Relaxed structures: Pm-3m LaAlO3(110) on Pnma Ca2GeO4(010)

3 cells of LaAlO3(110) on 1 of Ca2GeO4(010), with [1-10] along [001]; the film is strained by +0.3% and −1.9% in the plane and +0.4% along its normal. The learned potential PET-MAD placed the film on the substrate, for up to three pairs of terminations. DFT then relaxed up to 6 Å on each side of the interface, with the rest of the substrate held and the rest of the film rigid, and the same atoms of each slab alone.

The interface (21 Al, 24 Ca, 12 Ge, 21 La and 111 O atoms), relaxed in r2SCAN+rVV10:
189
Lattice="5.2371 0 0 0 11.3542 0 0 0 51.84" pbc="T T F"
Ca 4.988 0.56 6.726
O 3.812 9.83 6.68
O 4.711 2.891 7.137
O 4.401 6.026 7.886
O 1.135 10.409 7.98
Ge 5.043 4.382 8.097
Ca 5.108 8.162 8.102
Ge 2.886 10.291 8.087
O 1.52 4.49 8.259
O 3.558 0.561 8.36
Ca 2.704 2.634 8.496
O 3.619 9.378 9.428
O 4.139 3.944 9.612
Ca 2.712 5.812 9.584
Ca 5.197 11.231 9.885
O 1.396 1.783 10.138
O 1.077 7.643 10.053
O 1.18 5.205 11.424
Ge 0.38 6.785 11.447
O 3.982 1.031 11.487
Ge 2.241 1.061 11.509
Ca 5.233 3.231 11.486
O 3.871 6.766 11.459
Ca 2.645 8.812 11.521
O 1.508 10.787 11.519
O 1.487 1.864 12.88
O 1.132 7.541 12.88
Ca 0 0 13.172
Ca 2.619 5.677 13.172
O 4.105 3.813 13.464
O 3.75 9.49 13.464
O 3.729 0.528 14.864
Ca 2.577 2.505 14.864
O 1.386 4.622 14.864
Ge 4.877 4.583 14.864
O 4.126 6.205 14.864
Ca 0.042 8.182 14.864
O 1.232 10.299 14.864
Ge 2.979 10.26 14.864
O 4.105 3.813 16.264
O 3.75 9.49 16.264
Ca 0 0 16.556
Ca 2.619 5.677 16.556
O 1.487 1.864 16.849
O 1.132 7.541 16.849
Ge 2.258 1.094 18.249
O 4.005 1.055 18.249
Ca 5.195 3.172 18.249
O 1.111 5.149 18.249
O 3.851 6.732 18.249
Ge 0.36 6.771 18.249
Ca 2.66 8.849 18.249
O 1.508 10.826 18.249
O 1.487 1.864 19.649
O 1.132 7.541 19.649
Ca 0 0 19.941
Ca 2.619 5.677 19.941
O 4.105 3.813 20.233
O 3.75 9.49 20.233
O 4.179 6.251 21.498
Ca 2.603 2.456 21.642
O 1.363 4.585 21.615
Ge 4.858 4.613 21.608
Ca 0.041 8.245 21.591
O 3.834 0.529 21.684
O 1.277 10.335 21.655
Ge 3.023 10.3 21.656
O 4.014 3.93 23.023
Ca 2.56 5.957 23.054
O 3.751 9.512 23.064
O 1.19 7.7 23.529
O 1.622 1.665 23.642
Ca 0.127 11.15 23.562
O 3.92 6.828 24.554
Ca 0.119 3.062 24.677
O 1.049 5.159 24.788
Ge 0.394 6.819 24.858
O 4.162 1.086 24.981
Ge 2.443 1.161 25.149
Ca 2.845 8.886 25.152
O 1.596 11.007 25.553
Ca 3.057 4.937 25.837
O 1.284 7.491 26.221
O 1.78 2.438 26.273
O 4.27 3.154 26.798
O 4.158 10.089 26.85
O 4.159 6.456 27.094
La 0.111 0.818 27.473
O 2.985 0.863 27.989
Al 2.805 2.74 27.959
O 2.465 4.717 27.986
La 0.09 8.425 28.093
O 2.664 8.471 28.242
Al 2.893 10.343 28.153
La 0.091 4.667 28.252
Al 2.798 6.626 28.252
O 1.273 10.522 29.06
O 1.341 2.627 29.193
O 1.345 6.564 29.353
O 3.935 2.906 29.468
O 3.947 6.508 29.637
O 3.917 10.317 29.61
La 2.731 0.928 30.666
Al 0.114 2.727 30.708
O 0.193 8.48 30.736
Al 0.117 10.399 30.728
O 0.074 0.893 30.821
O 0.199 4.649 30.772
La 2.745 4.639 30.826
Al 0.148 6.577 30.795
La 2.768 8.474 30.833
O 1.479 2.769 32.034
O 1.536 10.373 31.971
O 4.086 2.815 32.119
O 1.49 6.564 32.075
O 4.133 6.572 32.177
O 4.156 10.305 32.191
La 0.138 0.889 33.441
O 2.757 0.889 33.441
Al 2.755 2.782 33.441
La 0.138 4.674 33.441
O 2.757 4.674 33.441
Al 2.755 6.566 33.441
La 0.138 8.459 33.441
O 2.757 8.459 33.441
Al 2.755 10.351 33.441
O 1.446 2.781 34.781
O 4.064 2.782 34.781
O 1.446 6.566 34.781
O 4.064 6.566 34.781
O 1.446 10.351 34.781
O 4.064 10.351 34.781
O 0.139 0.889 36.121
La 2.756 0.889 36.121
Al 0.136 2.782 36.121
O 0.139 4.674 36.121
La 2.756 4.674 36.121
Al 0.136 6.566 36.121
O 0.139 8.459 36.121
La 2.756 8.459 36.121
Al 0.136 10.351 36.121
O 1.445 2.782 37.461
O 4.064 2.781 37.461
O 1.445 6.566 37.461
O 4.064 6.566 37.461
O 1.445 10.351 37.461
O 4.064 10.351 37.461
La 0.138 0.889 38.801
O 2.757 0.889 38.801
Al 2.755 2.782 38.801
La 0.138 4.674 38.801
O 2.757 4.674 38.801
Al 2.755 6.566 38.801
La 0.138 8.459 38.801
O 2.757 8.459 38.801
Al 2.755 10.351 38.801
O 4.124 2.78 40.072
O 4.124 6.565 40.072
O 4.124 10.35 40.072
O 1.492 2.781 40.187
O 1.492 6.566 40.187
O 1.492 10.351 40.187
O 0.153 0.888 41.48
La 2.736 0.892 41.454
Al 0.141 2.781 41.485
O 0.153 4.673 41.48
La 2.736 4.677 41.454
Al 0.141 6.566 41.485
O 0.153 8.458 41.48
La 2.736 8.462 41.454
Al 0.141 10.351 41.485
O 3.954 2.78 42.647
O 3.954 6.564 42.647
O 3.954 10.349 42.647
O 1.381 2.781 42.961
O 1.381 6.566 42.961
O 1.381 10.35 42.961
Al 2.892 2.783 44.098
Al 2.892 6.568 44.098
Al 2.892 10.352 44.098
La 0.065 0.892 44.215
La 0.065 4.677 44.215
La 0.065 8.462 44.215
O 2.607 0.89 44.276
O 2.607 4.675 44.276
O 2.607 8.459 44.276
O 4.369 2.782 45.187
O 4.369 6.566 45.187
O 4.369 10.351 45.187

The strained slab of Pm-3m LaAlO3(110) alone (21 Al, 21 La and 63 O atoms), relaxed in r2SCAN+rVV10:
105
Lattice="5.2371 0 0 0 11.3542 0 0 0 32" pbc="T T F"
O 4.354 2.782 6.929
O 4.354 6.567 6.929
O 4.354 10.351 6.929
O 2.61 4.675 7.849
La 0.077 0.89 7.866
O 2.61 0.89 7.85
La 0.077 4.674 7.865
La 0.077 8.459 7.866
O 2.61 8.459 7.85
Al 2.893 2.782 8.019
Al 2.893 6.567 8.02
Al 2.893 10.352 8.02
O 1.37 2.783 9.132
O 1.369 6.566 9.132
O 1.369 10.352 9.131
O 3.942 2.783 9.472
O 3.942 6.567 9.472
O 3.941 10.352 9.473
O 0.154 0.89 10.624
Al 0.138 2.782 10.625
O 0.154 4.675 10.626
Al 0.138 6.567 10.625
O 0.154 8.459 10.624
Al 0.138 10.352 10.625
La 2.734 0.89 10.654
La 2.734 4.675 10.654
La 2.734 8.459 10.655
O 1.5 2.782 11.916
O 1.5 6.567 11.916
O 1.5 10.352 11.915
O 4.129 2.782 12.046
O 4.129 6.567 12.046
O 4.13 10.351 12.047
La 0.136 0.889 13.32
O 2.755 0.89 13.321
Al 2.753 2.782 13.32
La 0.136 4.674 13.32
O 2.755 4.675 13.321
Al 2.753 6.567 13.32
La 0.136 8.459 13.32
O 2.755 8.459 13.321
Al 2.753 10.351 13.32
O 1.444 2.782 14.661
O 4.062 2.782 14.66
O 1.444 6.566 14.661
O 4.062 6.567 14.66
O 1.444 10.351 14.661
O 4.062 10.352 14.66
O 0.137 0.89 16.001
La 2.754 0.889 16
Al 0.135 2.782 16
O 0.137 4.675 16.001
La 2.754 4.674 16
Al 0.135 6.567 16
O 0.137 8.459 16.001
La 2.754 8.459 16
Al 0.135 10.351 16
O 1.443 2.782 17.34
O 4.062 2.782 17.341
O 1.443 6.567 17.34
O 4.062 6.566 17.341
O 1.443 10.352 17.34
O 4.062 10.351 17.341
La 0.136 0.889 18.68
O 2.755 0.89 18.681
Al 2.753 2.782 18.68
La 0.136 4.674 18.68
O 2.755 4.675 18.681
Al 2.753 6.567 18.68
La 0.136 8.459 18.68
O 2.755 8.459 18.681
Al 2.753 10.351 18.68
O 4.122 2.78 19.951
O 4.122 6.565 19.951
O 4.122 10.35 19.951
O 1.491 2.781 20.067
O 1.491 6.566 20.067
O 1.491 10.351 20.067
La 2.734 0.893 21.334
La 2.734 4.678 21.334
La 2.734 8.462 21.334
O 0.151 0.889 21.359
Al 0.139 2.782 21.364
O 0.151 4.674 21.359
Al 0.139 6.566 21.364
O 0.151 8.459 21.359
Al 0.139 10.351 21.364
O 3.952 2.78 22.526
O 3.952 6.565 22.526
O 3.952 10.35 22.526
O 1.379 2.781 22.84
O 1.379 6.566 22.84
O 1.379 10.351 22.84
Al 2.89 2.783 23.977
Al 2.89 6.568 23.977
Al 2.89 10.353 23.977
La 0.063 0.893 24.095
La 0.063 4.678 24.095
La 0.063 8.463 24.095
O 2.605 0.89 24.155
O 2.605 4.675 24.155
O 2.605 8.46 24.155
O 4.367 2.782 25.067
O 4.367 6.567 25.067
O 4.367 10.352 25.067
